Relaxed structures: amorphous Si85P9Ba6 oxide

A learned potential made each cell by melting and quenching, and DFT then relaxed it at 0 K.

A cell of the glass, with its volume free (Ba2O68P4Si28), relaxed in r2SCAN+rVV10:
102
Lattice="11.5498 0 0 0 11.5498 0 0 0 11.5498" pbc="T T T"
O 0.303 7.501 0.011
O 7.821 3.43 0.061
O 8.892 1.036 0.204
O 5.399 4.876 0.337
O 8.761 8.089 0.339
O 4.255 2.296 0.516
Si 2.63 2.333 0.568
Si 10.148 0.145 0.707
Si 8.071 2.224 1.027
O 6.267 8.272 1.27
O 9.594 10.334 1.359
O 6.666 1.481 1.456
Si 0.331 7.192 1.59
Si 9.38 8.771 1.723
O 10.981 1.015 1.81
Si 5.266 2.166 1.815
O 11.376 5.675 1.888
Si 5.556 5.147 1.959
O 2.216 2.249 2.131
O 1.847 7.312 2.184
O 10.822 8.226 2.199
O 4.217 5.995 2.268
O 8.927 2.515 2.399
O 6.812 6.048 2.432
O 5.531 3.631 2.479
Si 6.78 7.716 2.771
O 4.481 1.254 2.902
Si 10.402 2.078 2.882
O 8.3 8.368 2.855
Si 2.82 6.259 2.976
O 11.362 3.35 3.091
Si 0.396 4.825 3.144
O 2.021 4.849 3.077
Si 2.965 1.586 3.405
O 2.08 0.26 3.739
O 5.965 7.967 4.071
O 10.349 1.355 4.335
O 0.047 5.664 4.5
O 3.108 6.839 4.461
O 2.143 9.328 4.731
O 3.101 2.443 4.768
O 10.882 9.776 4.811
Si 2.51 10.87 4.966
O 4.133 11.006 5.052
O 5.187 4.117 5.265
Si 2.598 7.978 5.47
Si 10.107 1.892 5.814
Si 4.305 2.943 5.788
O 10.16 3.5 5.844
O 6.719 11.227 5.803
Ba 6.149 6.265 5.907
O 8.539 5.394 5.957
Si 0.565 5.901 6.004
Si 5.13 0.014 6.174
O 8.591 1.367 6.246
O 1.285 7.357 6.245
P 10.346 9.687 6.15
O 5.125 1.595 6.298
O 8.938 10.448 6.255
O 1.67 4.805 6.417
O 3.891 8.358 6.4
O 1.868 11.403 6.372
P 7.942 0.016 6.698
O 10.03 8.265 6.706
O 11.191 1.298 6.845
P 9.558 4.676 6.751
O 10.819 5.642 6.974
O 3.61 3.309 7.227
Si 0.61 0.1 7.336
O 11.216 10.295 7.308
O 4.68 10.725 7.515
Si 2.683 4.524 7.642
Si 4.624 9.117 7.638
O 6.208 8.668 7.705
O 3.537 5.911 7.96
O 7.586 0.1 8.124
O 9.205 4.083 8.069
Si 9.628 7.963 8.285
O 8.185 7.161 8.414
O 1.073 0.348 8.85
Si 7.415 8.614 8.802
O 8.886 9.37 8.761
O 1.881 4.058 8.944
O 3.835 8.499 8.903
O 10.868 7.457 9.136
Si 3.396 6.963 9.203
Ba 7.575 2.635 9.311
O 5.922 4.7 9.405
O 1.863 6.942 9.629
O 0.093 2.472 10.122
Si 0.956 3.854 10.238
Si 0.35 6.748 10.159
Si 0.692 0.95 10.31
O 0.026 5.171 10.346
O 6.772 8.892 10.252
O 4.449 6.507 10.368
P 5.702 5.574 10.569
O 6.917 6.478 10.891
O 11.16 11.505 10.992
O 2.026 1.104 11.224
O 1.964 3.697 11.513
Si 7.18 7.974 11.533

A cell of the glass, with its volume free (Ba2O65P2Si29), relaxed in r2SCAN+rVV10:
98
Lattice="11.4254 0 0 0 11.4254 0 0 0 11.4254" pbc="T T T"
Ba 11.417 11.282 0.167
O 3.777 9.812 0.277
Si 1.667 6.343 0.568
O 0.605 2.624 0.662
O 3.019 2.966 0.815
O 5.241 7.685 0.803
O 10.837 8.824 0.87
O 3.119 5.652 1.003
Si 11.148 3.961 1.085
Si 8.458 1.547 1.229
O 0.594 5.273 1.178
O 7.584 0.192 1.401
Si 5.853 2.599 1.372
O 1.56 7.659 1.543
Si 4.592 9.039 1.457
O 7.466 2.782 1.659
Si 3.468 4.253 1.715
O 5.067 3.945 1.82
P 0.495 8.761 1.9
O 5.743 10.013 2.008
O 1.172 10.076 2.132
O 5.329 1.296 2.201
O 9.639 1.315 2.332
Si 6.318 0.012 2.414
O 10.616 3.679 2.587
O 3.715 8.732 2.777
O 2.72 4.136 3.162
O 11.327 8.265 3.295
Si 10.22 2.352 3.421
O 0.949 5.952 3.899
O 6.671 0.048 3.998
O 0.023 1.582 4.14
Si 11.251 7.032 4.32
Si 3.681 9.268 4.288
Si 1.9 4.758 4.404
O 9.716 6.549 4.391
O 3.252 10.807 4.53
O 9.207 2.775 4.586
O 7.676 4.948 4.836
O 5.165 9.073 4.945
O 6.679 2.476 5.063
O 2.546 8.417 5.066
O 0.879 3.776 5.206
Si 6.353 0.909 5.333
Si 7.942 3.427 5.335
Si 8.431 6.305 5.337
O 7.38 7.545 5.311
Si 0.794 2.18 5.427
O 2.302 1.644 5.452
O 2.962 5.147 5.558
Si 3.315 0.435 5.756
O 4.831 0.919 5.855
O 4.953 6.712 5.916
O 0.232 7.456 5.85
Si 5.93 7.997 5.879
Si 1.613 8.134 6.342
O 7.268 0.266 6.495
Si 3.683 6.076 6.646
O 11.39 1.925 6.794
O 8.251 3.482 6.935
O 8.975 6.017 6.856
O 2.501 7.074 7.219
O 2.848 11.297 7.21
O 1.158 9.372 7.251
O 6.015 8.579 7.37
Si 8.387 4.846 7.85
Si 7.783 0.194 8.02
O 9.358 0.542 7.968
O 4.182 5.298 7.955
Si 10.785 1.262 8.142
Si 1.717 10.611 8.132
O 6.879 5.358 8.207
O 0.451 0.113 8.572
O 7.633 10.133 8.649
Ba 0.681 5.286 8.681
Si 6.314 9.218 8.82
Si 5.463 4.924 8.873
O 6.853 1.118 8.959
O 5.379 3.322 8.997
O 9.498 4.578 8.987
O 10.585 2.369 9.299
O 5.027 10.122 9.3
O 2.349 10.031 9.497
Si 6.437 2.411 9.808
O 6.533 8.04 9.92
O 7.767 3.301 9.979
O 3.944 7.893 9.956
O 1.859 3.589 10.102
Si 3.741 9.508 10.11
Si 9.399 3.2 10.173
O 5.358 5.684 10.315
O 1.432 6.637 10.477
Si 5.283 7.262 10.654
O 2.11 1.133 10.81
O 9.171 1.714 11.223
O 5.752 2.14 11.24
P 1.943 2.559 11.177
O 10.019 4.118 11.381

A cell of the glass, with its volume free (Ba2O68P4Si28), relaxed in r2SCAN+rVV10:
102
Lattice="11.5398 0 0 0 11.5398 0 0 0 11.5398" pbc="T T T"
O 1.069 3.407 0.274
O 5.871 1.856 0.39
O 6.659 4.656 0.463
O 11.499 5.859 0.512
O 5.439 9.239 0.765
Si 10.041 6.523 0.862
O 2.59 5.388 1.002
Si 1.072 4.795 1.052
Si 5.709 7.688 1.109
O 0.433 10.395 1.265
O 9.149 5.247 1.358
P 6.659 1.916 1.602
O 7.985 2.806 1.579
Si 7.797 4.447 1.581
O 4.398 7.074 1.793
O 10.096 7.782 1.844
O 9.681 11.143 1.867
O 7.194 0.543 2.074
O 6.92 7.426 2.125
Si 3.481 5.87 2.272
P 11.164 10.765 2.455
O 0.808 4.448 2.626
Si 8.313 11.159 2.768
O 5.875 2.49 2.874
O 4.404 4.686 2.919
O 7.653 9.727 2.882
O 7.109 4.785 3.016
O 0.099 0.342 3.331
O 2.453 6.356 3.428
Si 7.416 8.232 3.431
O 10.845 9.547 3.375
Si 5.755 4.022 3.461
O 11.35 6.63 3.549
Si 10.358 7.935 3.593
Si 1.022 5.643 3.717
O 8.771 7.609 3.969
O 8.656 0.16 4.229
O 6.243 8.258 4.564
O 5.761 4.041 5.102
O 1.108 4.937 5.155
O 10.703 8.153 5.27
O 5.912 10.774 5.309
Ba 1.083 1.271 5.455
O 6.441 1.792 5.619
Si 9.263 0.268 5.699
O 9.861 1.801 5.74
O 3.948 8.982 5.711
Si 5.56 9.212 5.671
O 1.287 9.671 5.89
O 10.468 10.786 5.983
O 8.015 3.643 6.138
Si 11.233 9.343 6.148
P 6.493 3.242 6.234
Si 6.462 0.33 6.365
O 10.476 4.308 6.445
Si 0.438 4.894 6.611
Si 2.748 9.632 6.607
O 3.105 11.251 6.611
O 8.026 0.079 6.749
Si 9.457 3.094 6.659
O 6.218 9.034 7.142
O 3.358 2.204 7.209
O 1.295 3.737 7.338
O 0.491 6.32 7.343
O 5.44 0.453 7.609
O 5.969 3.399 7.576
Si 3.846 0.713 7.674
O 11.035 8.847 7.688
O 0.057 1.141 7.808
O 3.647 4.815 7.817
Si 2.753 3.5 8.025
O 2.7 8.919 8.034
O 9.488 2.542 8.188
Si 11.289 7.365 8.331
O 5.261 7.029 8.412
Si 6.12 8.394 8.63
O 9.855 6.68 8.652
P 10.609 1.593 8.846
Si 4.117 5.956 8.894
O 3.234 0.411 9.083
O 7.663 8.095 9.121
O 2.768 6.716 9.258
O 9.937 0.535 9.644
O 2.435 3.124 9.565
Si 8.584 6.855 9.634
O 0.633 7.775 9.633
Si 2.253 8.33 9.553
O 5.464 9.486 9.643
O 7.628 5.548 9.733
O 11.336 2.632 9.782
O 4.905 5.075 10.037
O 1.622 10.009 10.005
Si 2.494 11.324 10.372
Si 1.259 2.519 10.507
Si 6.301 5.503 10.693
O 3.378 8.453 10.777
Ba 10.597 9.897 10.76
O 1.548 0.983 10.922
Si 4.532 9.564 11
O 9.309 7.17 11.068
O 6.102 7.029 11.228
O 3.774 10.958 11.301

A cell of the glass, with its volume free (Ba2O65P2Si29), relaxed in r2SCAN+rVV10:
98
Lattice="11.6097 0 0 0 11.6097 0 0 0 11.6097" pbc="T T T"
O 2.811 0.288 0.136
O 3.098 9.269 0.135
O 11.45 10.987 0.242
Ba 7.56 5.142 0.291
O 7.726 10.328 0.309
O 8.97 8.002 0.442
O 2.869 5.466 0.517
Si 10.918 0.932 0.597
O 5.149 10.692 0.645
O 0.649 1.822 0.687
O 2.963 2.846 0.69
O 6.803 1.12 0.953
Si 2.191 1.464 1.04
O 5.237 6.213 1.098
Si 6.595 11.141 1.133
O 9.253 3.671 1.236
O 6.157 3.466 1.461
P 3.866 6.008 1.592
Si 2.599 8.814 1.602
O 0.987 8.677 1.667
O 9.974 1.15 1.864
O 3.209 7.351 2.049
Si 9.102 8.153 2.048
P 6.427 2.164 2.131
Si 9.318 2.585 2.367
O 10.098 9.378 2.422
O 2.25 0.942 2.584
O 7.596 8.323 2.626
O 3.705 4.944 2.742
O 9.696 6.817 2.724
O 3.013 9.959 2.699
O 6.77 10.789 2.725
O 7.797 2.188 2.939
Si 0.044 9.193 2.888
O 5.374 1.563 2.999
Si 2.151 11.159 3.408
O 0.616 10.595 3.456
Si 6.913 9.44 3.568
O 10.205 2.986 3.69
O 0.064 7.992 4
Si 4.435 4.9 4.23
O 4.867 6.445 4.248
Si 10.457 6.929 4.184
O 5.459 8.994 4.153
O 5.772 4.047 4.442
O 8.361 4.609 4.602
O 10.884 5.44 4.571
Si 9.908 4.14 4.768
O 7.88 9.715 4.876
O 2.668 11.412 4.921
Si 5.351 7.675 5.125
O 3.354 4.401 5.342
O 9.48 7.598 5.294
Ba 5.963 0.534 5.42
Si 7.098 3.918 5.403
O 6.885 7.445 5.595
Si 8.185 8.387 5.809
O 7.328 2.458 5.923
O 3.094 1.928 6.304
O 10.189 3.659 6.272
O 4.287 7.717 6.323
Si 2.339 0.471 6.37
O 0.745 0.636 6.638
Si 3.186 3.505 6.693
O 6.887 4.953 6.682
O 8.3 8.731 7.385
O 5.422 10.553 7.388
O 1.911 3.996 7.568
O 2.88 11.183 7.574
O 4.477 3.674 7.67
Si 9.995 3.249 7.804
O 10.262 1.65 7.916
Si 4.438 7.57 7.933
Si 0.087 0.912 8.101
Si 7.538 4.944 8.142
O 6.008 7.606 8.234
Si 4.135 10.378 8.274
O 8.582 3.747 8.415
O 3.999 6.113 8.53
O 8.26 6.358 8.532
Si 7.549 7.833 8.513
O 3.637 8.81 8.541
O 11.137 4.017 8.681
O 1.093 1.911 8.914
Si 1.051 3.538 8.879
Si 4.717 4.697 8.909
O 11.528 11.17 8.983
O 6.315 4.805 9.22
O 4.211 10.904 9.821
O 7.555 8.479 9.98
O 9.691 9.858 10.225
O 1.599 4.105 10.285
O 4.173 4.089 10.297
Si 10.706 11.088 10.372
O 10.113 0.984 10.753
Si 8.481 9.209 11.051
Si 2.884 4.07 11.26
Si 3.811 10.696 11.348

A cell of the glass, with its volume free (Ba2O68P4Si28), relaxed in r2SCAN+rVV10:
102
Lattice="11.6979 0 0 0 11.6979 0 0 0 11.6979" pbc="T T T"
Si 6.21 10.382 0.22
O 4.6 10.722 0.19
O 2.427 0.124 0.349
Si 7.955 1.15 0.321
Si 11.033 9.357 0.382
O 11.572 3.342 0.862
O 0.166 10.63 0.875
O 7.007 11.662 0.854
Ba 3.452 5.965 0.976
O 6.524 9.039 0.986
O 8.137 2.371 1.307
O 2.824 8.811 1.482
Si 1.296 11.566 1.496
O 10.303 8.656 1.609
O 7.568 6.748 1.906
O 0.738 1.225 2.087
Si 6.418 7.922 2.203
Si 0.033 2.667 2.288
O 3.992 3.903 2.288
O 4.998 7.303 2.348
P 2.96 9.573 2.725
Si 8.7 2.793 2.763
O 10.024 6.293 2.761
O 1.922 10.766 2.78
O 10.261 2.481 2.906
O 3.912 1.275 2.989
O 8.3 4.329 2.982
Si 8.439 5.922 2.994
Si 10.529 7.818 2.966
O 4.293 10.329 3.042
O 0.882 3.574 3.33
Si 4.133 2.874 3.445
O 0.382 7.822 3.423
O 6.998 8.751 3.521
O 8.012 1.811 3.822
Si 4.377 0.035 3.907
O 2.7 8.813 4.047
O 9.638 8.56 4.092
O 5.59 2.818 4.24
O 5.936 0.203 4.3
O 8.041 6.538 4.463
Si 8.105 8.178 4.532
Si 6.633 1.645 4.601
O 3.063 3.044 4.704
Si 1.345 8.16 4.673
Si 1.472 3.237 4.802
O 0.67 1.922 5.333
O 3.479 11.673 5.273
O 1.894 6.843 5.395
O 0.652 9.188 5.685
O 1.184 4.378 5.918
O 7.969 8.788 6.01
O 7.071 1.619 6.159
Si 1.462 5.821 6.561
O 11.662 11.484 6.723
Si 0.556 1.276 6.813
Si 3.422 0.333 6.851
Si 0.075 9.902 7.018
O 0.09 6.411 7.182
O 2.118 1.189 7.336
O 4.684 1.278 7.262
Si 8.887 8.552 7.315
O 10.297 9.354 7.349
O 9.203 6.976 7.43
Si 6.287 1.201 7.479
O 2.641 5.724 7.678
O 3.48 10.641 7.657
O 11.345 2.215 7.756
O 10.099 4.558 7.92
Si 10.434 6.133 8.03
O 6.711 11.449 8.014
O 1.114 9.603 8.238
O 6.585 2.444 8.51
O 3.39 8.196 8.521
O 7.963 9.094 8.521
Si 2.687 9.639 8.64
Si 10.497 3.202 8.702
Si 3.029 6.665 9.004
O 9.047 2.482 9.071
Si 7.508 10.521 9.066
Ba 3.841 3.358 9.387
O 8.858 11.398 9.378
O 10.677 6.657 9.541
P 7.627 2.859 9.616
O 1.604 6.881 9.735
O 11.288 0.164 9.922
O 4.058 5.898 9.909
O 11.309 3.594 10.012
O 7.414 4.221 10.072
O 3.967 0.795 10.186
O 2.84 10.214 10.188
O 6.623 10.285 10.366
P 9.998 11.422 10.435
Si 0.235 6.861 10.537
O 7.285 1.728 10.65
O 2.08 3.794 11.035
O 9.918 9.972 11.039
P 3.489 11.37 11.015
Si 0.546 4.048 11.276
O 0.195 8.279 11.289
O 9.45 0.621 11.609
O 0.275 5.65 11.598

A cell of the glass, with its volume free (Ba2O65P2Si29), relaxed in r2SCAN+rVV10:
98
Lattice="11.4937 0 0 0 11.4937 0 0 0 11.4937" pbc="T T T"
O 8.54 4.169 0.213
O 4.648 7.111 0.154
O 2.47 8.548 0.214
O 2.282 5.977 0.294
Si 8.27 9.048 0.393
O 9.278 7.818 0.606
O 6.762 0.208 0.656
Si 2.13 4.417 0.653
O 4.546 9.936 0.668
Si 7.308 5.001 0.825
Ba 11.317 11.139 0.813
O 3.581 3.728 0.893
O 2.274 10.896 0.983
P 3.155 9.683 1.109
O 10.162 2.326 1.18
Si 4.985 3.009 1.159
O 6.152 4.088 1.516
O 10.556 5.716 1.485
Si 9.351 6.753 1.825
O 8.037 9.837 1.793
O 7.919 6 1.949
O 1.286 4.422 2.053
Si 7.384 11.296 2.087
O 4.759 1.837 2.253
O 8.624 0.761 2.49
Si 0.191 5.459 2.647
O 3.047 9.045 2.563
O 11.467 9.464 2.59
Si 9.568 2.052 2.678
O 0.748 6.903 3.129
O 9.701 7.516 3.199
O 8.785 3.344 3.258
O 6.287 11.443 3.257
Si 11.204 8.176 3.431
Si 4.916 0.811 3.504
O 10.773 1.683 3.707
O 3.759 11.206 3.768
O 10.887 4.805 3.902
Si 3.349 9.667 4.036
Si 9.476 4.247 4.453
O 4.485 8.751 4.732
O 4.912 1.745 4.806
O 8.41 5.342 4.919
O 11.256 8.424 5.062
O 2.103 9.605 5.074
Si 10.79 1.918 5.347
O 6.135 6.757 5.307
O 9.879 3.238 5.652
O 0.765 2.005 5.915
Si 7.557 6.241 5.93
Si 5.206 7.953 5.92
O 10.016 0.685 6.014
Si 0.868 9.115 5.958
Si 4.549 2.417 6.218
O 5.488 3.747 6.313
O 8.397 7.568 6.334
O 8.419 10.24 6.325
O 3.046 2.865 6.528
O 6.188 8.966 6.731
Si 8.931 0.119 7.011
O 4.168 7.364 7.032
Si 7.78 8.912 6.977
O 0.301 10.275 7.039
O 7.733 1.177 7.227
Si 1.785 2.018 7.204
O 7.227 5.426 7.299
O 5.098 1.393 7.387
O 1.17 8.19 7.355
O 2.324 0.642 7.718
Si 6.033 4.41 7.688
Si 6.497 1.602 8.159
P 0.655 9.362 8.299
O 1.056 2.892 8.41
O 4.809 5.181 8.434
Si 4.387 6.756 8.522
O 9.499 11.248 8.506
O 6.608 3.175 8.593
O 8.159 8.957 8.565
O 10.773 8.988 8.967
O 5.657 7.487 9.247
Si 9.362 9.806 9.216
O 1.589 9.8 9.335
O 6.404 0.673 9.505
O 3.117 7.01 9.507
Ba 3.26 0.204 9.932
Si 0.61 2.643 9.966
O 10.51 3.076 10.163
O 0.891 1.175 10.495
O 8.292 1.81 10.848
Si 6.022 7.277 10.814
O 9.081 10.004 10.806
O 1.422 3.71 10.91
Si 6.775 1.281 10.969
O 6.793 5.877 11.058
Si 3.113 7.165 11.14
O 5.536 2.3 11.278
Si 9.414 2.892 11.307
O 6.896 8.54 11.268
